Relaxed structures: Pm-3m TiTc(110) on I4/mmm Y2BiO2(103)

5 cells of TiTc(110) on 2 of Y2BiO2(103), with [1-1-2] along [010]; the film is strained by +4.5% and −3.2% in the plane and +0.6% along its normal. The learned potential PET-MAD placed the film on the substrate, for up to three pairs of terminations. DFT then relaxed up to 6 Å on each side of the interface, with the rest of the substrate held and the rest of the film rigid, and the same atoms of each slab alone.

The interface (8 Bi, 16 O, 30 Tc, 30 Ti and 16 Y atoms), relaxed in r2SCAN+rVV10:
100
Lattice="-7.7103 0 0 -1.9276 -8.8509 0 0 0 38.4" pbc="T T F"
O -5.783 -5.176 7.678
O -1.928 -5.176 7.678
Y -7.713 -4.354 8.37
Y -3.858 -4.354 8.37
Y -5.785 -7.217 8.549
Y -1.93 -7.217 8.549
Bi -5.798 -1.411 8.487
Bi -1.943 -1.411 8.487
O -7.712 -6.386 9.187
O -3.857 -6.386 9.187
O -5.784 -7.567 10.688
O -1.929 -7.567 10.688
Y -7.713 -6.745 11.424
Y -3.858 -6.745 11.424
Bi -5.782 -3.82 11.375
Bi -1.927 -3.82 11.375
Y -7.713 -0.839 11.386
Y -3.858 -0.839 11.386
O -7.712 -8.843 12.109
O -3.857 -8.843 12.109
O -7.714 -1.257 13.587
O -3.858 -1.273 13.577
Bi -1.916 -6.285 14.197
Y -7.739 -3.392 14.248
Y -3.837 -3.4 14.25
Bi -5.785 -6.367 14.253
Y -5.779 -0.451 14.283
Y -1.935 -0.419 14.271
O -5.793 -2.592 14.994
O -1.935 -2.509 15.028
O -7.771 -3.955 16.427
O -3.786 -4.003 16.425
Y -7.708 -6.073 16.972
Y -3.864 -6.111 17.02
Y -5.776 -3.222 17.1
Y -1.944 -3.066 17.182
Bi -2.025 -8.787 17.375
Bi -4.099 -0.427 17.47
O -5.782 -5.401 17.653
O -1.818 -5.208 18.41
Tc -5.701 -5.353 19.706
Tc -6.052 -0.081 19.667
Tc -2.927 -7.237 19.767
Tc -3.395 -1.89 19.814
Ti -5.405 -8 19.903
Ti -3.15 -4.532 19.944
Tc -8.348 -3.665 19.909
Ti -0.907 -1.064 19.902
Ti -8.217 -6.271 20.012
Ti -5.891 -2.733 20.118
Ti -9.339 -8.087 22.007
Tc -6.817 -7.167 21.992
Ti -4.332 -6.287 22.044
Tc -1.849 -5.419 22.035
Tc -7.221 -1.844 22.035
Ti -4.684 -0.949 22.043
Tc -2.195 -0.094 21.999
Ti -7.049 -4.518 22.081
Tc -4.534 -3.646 22.052
Ti -2.02 -2.756 22.057
Ti -5.481 -8.062 24.215
Tc -2.981 -7.182 24.198
Ti -8.183 -6.307 24.222
Tc -5.681 -5.411 24.218
Ti -3.181 -4.526 24.234
Tc -8.383 -3.637 24.209
Ti -5.87 -2.741 24.232
Tc -3.363 -1.867 24.204
Ti -0.861 -0.972 24.22
Tc -6.06 -0.088 24.201
Ti -9.34 -8.064 26.371
Tc -6.831 -7.18 26.376
Ti -4.328 -6.294 26.371
Tc -1.819 -5.409 26.376
Ti -7.026 -4.524 26.371
Tc -4.518 -3.639 26.376
Ti -2.015 -2.754 26.371
Tc -7.217 -1.869 26.376
Ti -4.713 -0.984 26.371
Tc -2.205 -0.099 26.376
Ti -5.478 -8.064 28.557
Tc -2.972 -7.179 28.556
Ti -8.177 -6.294 28.557
Tc -5.671 -5.408 28.556
Ti -3.165 -4.523 28.557
Tc -8.37 -3.638 28.556
Ti -5.863 -2.753 28.557
Tc -3.358 -1.868 28.556
Ti -0.852 -0.983 28.557
Tc -6.056 -0.098 28.556
Ti -9.33 -8.065 30.648
Ti -4.318 -6.295 30.648
Ti -7.017 -4.525 30.648
Ti -2.005 -2.754 30.648
Ti -4.704 -0.984 30.648
Tc -6.822 -7.177 30.684
Tc -1.81 -5.407 30.684
Tc -4.509 -3.637 30.684
Tc -7.207 -1.867 30.684
Tc -2.196 -0.097 30.684

The strained slab of Pm-3m TiTc(110) alone (30 Tc and 30 Ti atoms), relaxed in r2SCAN+rVV10:
60
Lattice="-7.7103 0 0 -1.9276 -8.8509 0 0 0 24" pbc="T T F"
Tc -2.989 -7.176 6.587
Tc -5.688 -5.406 6.587
Tc -8.386 -3.636 6.587
Tc -3.375 -1.866 6.586
Tc -6.073 -0.095 6.587
Ti -5.495 -8.062 6.651
Ti -8.194 -6.293 6.651
Ti -3.183 -4.522 6.651
Ti -5.881 -2.752 6.651
Ti -0.87 -0.982 6.651
Tc -6.846 -7.176 8.735
Tc -1.835 -5.406 8.735
Tc -4.533 -3.635 8.735
Tc -7.232 -1.865 8.735
Tc -2.22 -0.095 8.735
Ti -9.352 -8.061 8.756
Ti -4.341 -6.29 8.756
Ti -7.039 -4.521 8.756
Ti -2.028 -2.75 8.756
Ti -4.726 -0.98 8.756
Ti -5.497 -8.061 10.948
Tc -2.992 -7.175 10.918
Ti -8.196 -6.29 10.948
Tc -5.69 -5.405 10.918
Ti -3.184 -4.52 10.948
Tc -8.389 -3.635 10.918
Ti -5.883 -2.75 10.948
Tc -3.377 -1.865 10.918
Ti -0.871 -0.98 10.948
Tc -6.076 -0.095 10.918
Ti -9.354 -8.061 13.09
Tc -6.846 -7.176 13.096
Ti -4.342 -6.291 13.09
Tc -1.834 -5.406 13.096
Ti -7.041 -4.52 13.09
Tc -4.532 -3.636 13.096
Ti -2.029 -2.75 13.09
Tc -7.231 -1.865 13.096
Ti -4.728 -0.98 13.09
Tc -2.219 -0.095 13.096
Ti -5.492 -8.06 15.276
Tc -2.987 -7.175 15.276
Ti -8.191 -6.29 15.276
Tc -5.685 -5.405 15.276
Ti -3.179 -4.52 15.276
Tc -8.384 -3.635 15.276
Ti -5.878 -2.75 15.276
Tc -3.372 -1.864 15.276
Ti -0.866 -0.98 15.276
Tc -6.071 -0.094 15.276
Ti -9.344 -8.061 17.367
Tc -6.836 -7.174 17.404
Ti -4.333 -6.291 17.367
Tc -1.825 -5.404 17.404
Ti -7.031 -4.521 17.367
Tc -4.523 -3.633 17.404
Ti -2.019 -2.751 17.367
Tc -7.222 -1.863 17.404
Ti -4.718 -0.981 17.367
Tc -2.21 -0.093 17.404
